Relaxed point defects in NbGe (P213)

Each is one defect in a periodic cell, named by the atoms that it adds and removes. Nearby atoms may have rearranged, and its site needn't be the most stable one. Unless it was free, the lattice is the bulk crystal's, which may come from another functional.

As in place of one Nb atom (AsGe32Nb31), relaxed in PBEsol:
64
Lattice="10.1992 0 0 0 10.1992 0 0 0 10.1992" pbc="T T T"
As 0.37 0.37 0.37
Ge 3.183 9.684 0.434
Ge 3.051 4.611 0.502
Ge 8.143 4.609 0.531
Ge 7.965 9.538 0.505
Nb 5.686 0.601 0.576
Nb 0.576 5.686 0.601
Nb 5.666 5.671 0.58
Nb 9.668 3.091 1.946
Nb 4.536 3.116 2.008
Nb 4.564 8.203 2.011
Nb 9.687 8.209 1.958
Ge 2.055 2.055 2.055
Ge 7.154 2.081 2.092
Ge 7.191 7.139 2.075
Ge 2.092 7.154 2.081
Ge 4.611 0.502 3.051
Nb 2.008 4.536 3.116
Nb 7.113 4.537 3.14
Ge 4.629 5.592 3.062
Ge 9.725 5.569 3.06
Nb 1.946 9.668 3.091
Nb 7.1 9.657 3.085
Ge 9.684 0.434 3.183
Nb 3.116 2.008 4.536
Nb 3.14 7.113 4.537
Nb 8.24 7.097 4.538
Nb 8.203 2.011 4.564
Ge 0.502 3.051 4.611
Ge 5.592 3.062 4.629
Ge 0.531 8.143 4.609
Ge 5.623 8.164 4.623
Ge 3.062 4.629 5.592
Ge 8.164 4.623 5.623
Ge 3.06 9.725 5.569
Ge 8.137 9.707 5.569
Nb 0.601 0.576 5.686
Nb 5.671 0.58 5.666
Nb 0.58 5.666 5.671
Nb 5.668 5.668 5.668
Nb 4.537 3.14 7.113
Nb 9.657 3.085 7.1
Ge 2.075 7.191 7.139
Nb 4.538 8.24 7.097
Nb 9.628 8.212 7.056
Ge 2.081 2.092 7.154
Ge 7.139 2.075 7.191
Ge 7.157 7.157 7.157
Ge 9.538 0.505 7.965
Ge 4.609 0.531 8.143
Ge 9.707 5.569 8.137
Nb 7.097 4.538 8.24
Nb 2.011 4.564 8.203
Ge 4.623 5.623 8.164
Nb 7.056 9.628 8.212
Nb 1.958 9.687 8.209
Ge 0.505 7.965 9.538
Nb 8.212 7.056 9.628
Nb 3.091 1.946 9.668
Nb 8.209 1.958 9.687
Ge 5.569 3.06 9.725
Ge 0.434 3.183 9.684
Nb 3.085 7.1 9.657
Ge 5.569 8.137 9.707

As in place of one Ge atom (AsGe31Nb32), relaxed in PBEsol:
64
Lattice="10.1992 0 0 0 10.1992 0 0 0 10.1992" pbc="T T T"
Ge 3.063 4.637 0.488
Ge 8.155 4.598 0.505
Ge 3.055 9.679 0.475
Ge 8.152 9.702 0.493
Nb 0.577 0.576 0.575
Nb 5.666 0.557 0.567
Nb 0.57 5.664 0.557
Nb 5.672 5.659 0.568
Nb 4.525 3.106 1.977
Nb 9.67 3.099 1.989
Nb 4.547 8.207 1.993
Nb 9.643 8.209 1.985
As 2.066 2.063 2.062
Ge 7.158 2.06 2.06
Ge 2.063 7.156 2.06
Ge 7.164 7.152 2.06
Ge 4.605 5.585 3.046
Ge 9.71 5.593 3.042
Ge 4.639 0.489 3.06
Ge 9.681 0.476 3.053
Nb 1.979 4.523 3.105
Nb 7.095 4.537 3.12
Nb 7.097 9.633 3.111
Nb 1.992 9.669 3.098
Nb 3.108 1.977 4.522
Nb 8.208 1.994 4.544
Nb 3.122 7.093 4.536
Nb 8.221 7.09 4.541
Ge 5.586 3.047 4.603
Ge 0.491 3.061 4.637
Ge 5.603 8.147 4.61
Ge 0.507 8.154 4.597
Ge 3.049 4.604 5.584
Ge 8.148 4.611 5.6
Ge 3.045 9.709 5.592
Ge 8.139 9.709 5.602
Nb 0.559 0.568 5.664
Nb 5.661 0.569 5.669
Nb 0.571 5.67 5.658
Nb 5.665 5.663 5.662
Nb 4.538 3.121 7.093
Nb 9.634 3.112 7.094
Nb 4.544 8.219 7.089
Nb 9.644 8.217 7.082
Ge 2.062 2.06 7.156
Ge 7.153 2.06 7.162
Ge 2.062 7.162 7.151
Ge 7.16 7.159 7.158
Ge 4.613 5.601 8.145
Ge 9.71 5.603 8.137
Ge 4.6 0.506 8.153
Ge 9.704 0.493 8.15
Nb 1.995 4.545 8.206
Nb 7.091 4.542 8.219
Nb 1.988 9.642 8.207
Nb 7.085 9.642 8.216
Nb 8.21 1.986 9.641
Nb 3.113 7.095 9.632
Nb 8.219 7.083 9.642
Nb 3.101 1.99 9.668
Ge 5.595 3.043 9.708
Ge 0.478 3.053 9.678
Ge 5.604 8.138 9.708
Ge 0.495 8.151 9.701
